Relaxed surfaces of Rb3Hg4Bi2 (C2/m)

Miller indices refer to the conventional cell with roughly a = 13.1 Å, b = 5.1 Å, c = 10.2 Å, beta = 103.1°. A slab's termination, or an adsorbate's site, needn't be the most stable one. Unless it was free, the lattice is the bulk crystal's, which may come from another functional.

A (112) slab (8 Bi, 16 Hg and 12 Rb atoms), relaxed in PBEsol:
36
Lattice="7.0773 0 0 1.7478 14.2379 0 0 0 27.0123" pbc="T T F"
Bi 1.879 3.232 7.69
Rb 5.318 1.975 8.349
Rb 3.393 6.595 8.434
Hg 5.146 12.985 8.431
Hg 6.795 7.673 8.563
Rb 1.647 11.431 8.564
Bi 5.235 10.065 8.935
Hg 7.238 4.953 9.102
Hg 1.662 0.881 9.189
Hg 3.449 9.468 11.147
Hg 5.279 4.751 11.163
Bi 8.773 14.136 11.265
Rb 1.76 3.323 11.895
Rb 5.274 12.755 11.975
Rb 7.006 8.169 12.052
Hg 5.255 2.07 12.348
Bi 3.424 6.699 12.285
Hg 1.759 11.421 12.378
Hg 1.775 6.15 14.635
Hg 3.609 1.263 14.665
Bi 7.188 10.872 14.727
Rb 5.337 4.816 15.037
Rb 3.606 9.402 14.96
Rb 0.027 0.01 15.117
Bi 1.839 3.435 15.747
Hg 5.332 12.819 15.849
Hg 7.162 8.103 15.865
Hg 7.202 2.452 17.823
Hg 3.373 12.618 17.91
Bi 5.377 7.506 18.077
Rb 1.888 6.14 18.448
Hg 3.816 9.898 18.449
Hg 5.466 4.585 18.581
Rb 7.219 10.976 18.578
Rb 3.546 1.358 18.663
Bi 6.984 0.101 19.322

A (100) slab (4 Bi, 8 Hg and 6 Rb atoms), relaxed in PBEsol:
18
Lattice="5.0288 0 0 0 10.2283 0 0 0 28.1302" pbc="T T F"
Hg 0 8.656 8.154
Rb 0 4.962 8.701
Bi 0 1.342 9.401
Hg 2.514 2.529 10.139
Rb 2.514 9.028 10.854
Hg 2.514 5.115 11.445
Bi 0 6.448 12.158
Rb 0 2.648 13.02
Hg 0 8.992 13.673
Hg 2.514 10.202 14.458
Rb 2.514 6.317 15.111
Bi 2.514 2.517 15.973
Hg 0 3.85 16.686
Rb 0 10.165 17.276
Hg 0 6.436 17.991
Bi 2.514 7.623 18.729
Rb 2.514 4.003 19.429
Hg 2.514 0.31 19.976

A (001) slab (4 Bi, 8 Hg and 6 Rb atoms), relaxed in PBEsol with the first 8 atoms held:
18
Lattice="5.0288 0 0 -2.5144 6.6156 0 0 0 33.7576" pbc="T T F"
Hg 2.514 6.538 12.369
Hg 2.514 4.741 14.605
Rb 2.514 0.955 15.09
Bi 0 3.806 15.767
Hg 0 1.841 17.99
Rb 2.514 4.663 18.507
Hg 2.514 0.868 19.024
Bi 0 5.519 21.247
Rb 0 1.232 8.459
Hg 0 5.224 9.065
Hg 2.514 3.914 9.661
Bi 2.514 1.013 11.089
Rb 0 3.716 12.196
Rb 0 1.767 21.935
Hg 2.514 4.62 22.413
Hg 2.514 2.792 24.659
Rb 0 5.736 25.278
Bi 0 2.035 25.733

A (310) slab (8 Bi, 16 Hg and 12 Rb atoms), relaxed in PBEsol with the first 18 atoms held:
36
Lattice="10.0332 0 0 -1.2877 10.1469 0 0 0 26.9563" pbc="T T F"
Bi 2.455 2.858 11.231
Hg 8.797 6.277 11.331
Hg 4.995 9.702 11.304
Rb 0 0 11.838
Rb 6.225 3.458 11.809
Rb 2.52 6.689 11.866
Hg -0.051 3.869 12.344
Hg 3.751 0.445 12.371
Bi 6.29 7.289 12.444
Bi 8.708 2.378 14.512
Hg 5.016 5.798 14.612
Hg 1.214 9.223 14.585
Rb 2.445 2.978 15.09
Rb 8.773 6.209 15.147
Rb 4.965 9.667 15.119
Hg 6.201 3.39 15.625
Bi 2.51 6.81 15.725
Hg 8.715 10.112 15.652
Bi 6.196 3.273 7.586
Hg 2.581 6.457 8.357
Rb 3.666 0.403 8.454
Rb -0.181 3.868 8.523
Rb 6.285 6.936 8.543
Hg 8.319 9.963 8.454
Hg 3.918 4.031 9.045
Hg 7.2 1.144 9.099
Bi 0.026 7.715 9.099
Bi 4.939 1.952 17.857
Hg 1.047 5.636 17.912
Hg 7.798 8.523 17.857
Rb 8.713 2.731 18.413
Rb 5.145 5.8 18.434
Rb 1.298 9.264 18.503
Hg 5.391 9.851 18.502
Hg 2.384 3.21 18.599
Bi 8.802 6.394 19.37
